Relaxed surfaces of InSnTe (R-3m)

Miller indices refer to the conventional cell with roughly a = 4.5 Å, c = 37.6 Å. A slab's termination, or an adsorbate's site, needn't be the most stable one. Unless it was free, the lattice is the bulk crystal's, which may come from another functional.

A (0001) slab (2 In, 2 Sn and 2 Te atoms), relaxed in r2SCAN+rVV10:
6
Lattice="4.4503 0 0 -2.2251 3.8541 0 0 0 23.5457" pbc="T T F"
Te 0 0 7.175
In 2.225 1.285 8.471
Sn 2.225 1.285 11.26
Sn 0 2.569 12.286
In 0 2.569 15.074
Te 0 0 16.371
